Relaxed structures from a DFT study of the recoil ejection of F from the surface of α-quartz SiO2(0001) with 9.7 geminal silanols per nm², then modified (added HF: 0.7 per nm²)

They can include metastable forms, forms that only their symmetry keeps from distorting, and reference structures, such as a clean host or a free molecule. Many lattices were held, and may come from another functional. Learned potentials proposed many of the starting structures, and made any amorphous part.

A slab (1 F, 29 H, 84 O and 35 Si atoms), relaxed in r2SCAN with the first 56 atoms held:
149
Lattice="12.8783 0 0 -6.4392 11.153 0 0 0 25.4" pbc="T T F"
O 4.898 0.035 2
H 0.004 0.703 2.009
O 0.299 1.628 2
H 8.283 2.296 2.009
O 8.578 3.221 2
H 3.683 3.89 2.009
O 3.978 4.815 2
H -0.916 5.483 2.009
O -0.621 6.408 2
H 7.363 7.076 2.009
O 7.658 8.001 2
H 2.764 8.669 2.009
O 3.058 9.595 2
H -1.836 10.263 2.009
H 6.634 0.006 2.192
H 2.035 1.599 2.192
H 10.314 3.192 2.192
H 5.714 4.786 2.192
H 1.115 6.379 2.192
H -3.484 7.972 2.192
H 4.794 9.565 2.192
O 7.541 0.274 2.441
O 2.942 1.867 2.441
O -1.658 3.46 2.441
O 6.621 5.053 2.441
O 2.022 6.647 2.441
O -2.578 8.24 2.441
O 5.701 9.833 2.441
Si 4.106 0.968 3.098
Si -0.493 2.562 3.098
Si 7.786 4.155 3.098
Si 3.187 5.748 3.098
Si -1.413 7.341 3.098
Si 6.866 8.935 3.098
Si 2.267 10.528 3.098
O 9.677 0.513 3.697
O 5.077 2.107 3.697
O 0.478 3.7 3.697
O 8.757 5.293 3.697
O 4.157 6.887 3.697
O -0.442 8.48 3.697
O -5.042 10.073 3.697
O -0.869 1.538 4.291
O 7.41 3.131 4.291
O 2.81 4.724 4.291
O -1.789 6.317 4.291
O 6.49 7.911 4.291
O 1.891 9.504 4.291
O -2.709 11.097 4.291
Si 10.744 0.739 4.89
Si 6.144 2.333 4.89
Si 1.545 3.926 4.89
Si -3.054 5.519 4.89
Si 5.225 7.113 4.89
Si 0.625 8.706 4.89
Si -3.974 10.299 4.89
O 6.61 0.917 5.495
O 2.001 2.515 5.517
O 10.293 4.113 5.521
O 5.688 5.7 5.507
O 1.099 7.302 5.519
O -3.501 8.891 5.507
O 4.779 10.485 5.513
O 10.066 1.585 6.087
O 5.473 3.179 6.095
O 0.876 4.774 6.092
O 9.148 6.372 6.09
O 4.56 7.963 6.096
O -0.077 9.543 6.077
O -4.648 11.144 6.093
Si 1.751 1.472 6.727
Si 10.037 3.064 6.724
Si 5.447 4.664 6.725
Si 0.85 6.255 6.728
Si -3.749 7.855 6.725
Si 4.532 9.447 6.728
Si -0.115 11.026 6.696
O 4.879 0.089 7.377
O 0.311 1.655 7.437
O 8.598 3.258 7.425
O -0.588 6.446 7.436
O 7.705 8.084 7.448
O 3.088 9.656 7.424
O 4.022 4.873 7.452
O 7.459 0.072 7.823
O 2.896 1.703 7.846
O -1.693 3.27 7.847
O 6.61 4.889 7.826
O 2.005 6.473 7.838
O -2.589 8.07 7.83
O 5.68 9.671 7.846
Si 4.186 1.008 8.512
Si -0.422 2.572 8.547
Si 7.879 4.194 8.531
Si -1.313 7.387 8.533
Si 2.318 10.574 8.506
Si 3.275 5.791 8.556
Si 6.962 8.998 8.56
O 9.749 0.596 8.998
O 5.261 2.086 9.041
O 0.627 3.649 9.113
O 8.953 5.269 9.064
O 4.309 6.886 9.13
O -0.254 8.477 9.062
O -4.889 10.097 9.138
O 3.752 0.165 9.815
O -0.926 1.718 9.836
O 7.403 3.36 9.83
O 2.787 4.939 9.837
O -1.784 6.562 9.84
O 6.483 8.139 9.838
O 1.893 9.751 9.829
Si 10.617 0.957 10.301
Si 6.161 2.459 10.335
Si 1.557 4.045 10.381
Si -3.024 5.663 10.351
Si 5.298 7.186 10.382
Si 0.654 8.852 10.353
Si -3.91 10.433 10.393
O 6.133 5.923 10.973
F 4.631 10.78 11.034
O 6.907 1.231 11.083
O 2.313 2.82 11.117
O -2.279 4.435 11.103
O 1.376 7.617 11.1
O -3.171 9.156 11.064
H 5.714 5.073 11.233
H -3.58 8.28 11.235
H 6.523 0.343 11.263
H 1.946 1.934 11.339
O 9.746 1.866 11.328
O 5.239 3.366 11.338
H 10.174 3.577 11.308
H 7.95 6.357 11.299
O 8.91 6.56 11.341
H 0.988 6.736 11.284
O -0.273 9.776 11.341
H 8.789 1.656 11.377
H 4.278 3.186 11.353
H -0.318 4.781 11.382
O 0.641 4.968 11.377
H -1.228 9.568 11.354
O 1.738 0.198 11.481
H 3.498 7.976 11.481
O 4.464 7.917 11.571
H -5.368 10.864 12.026
H 5.685 9.357 12.37
O 6.484 9.722 12.79
H 6.747 9.095 13.472
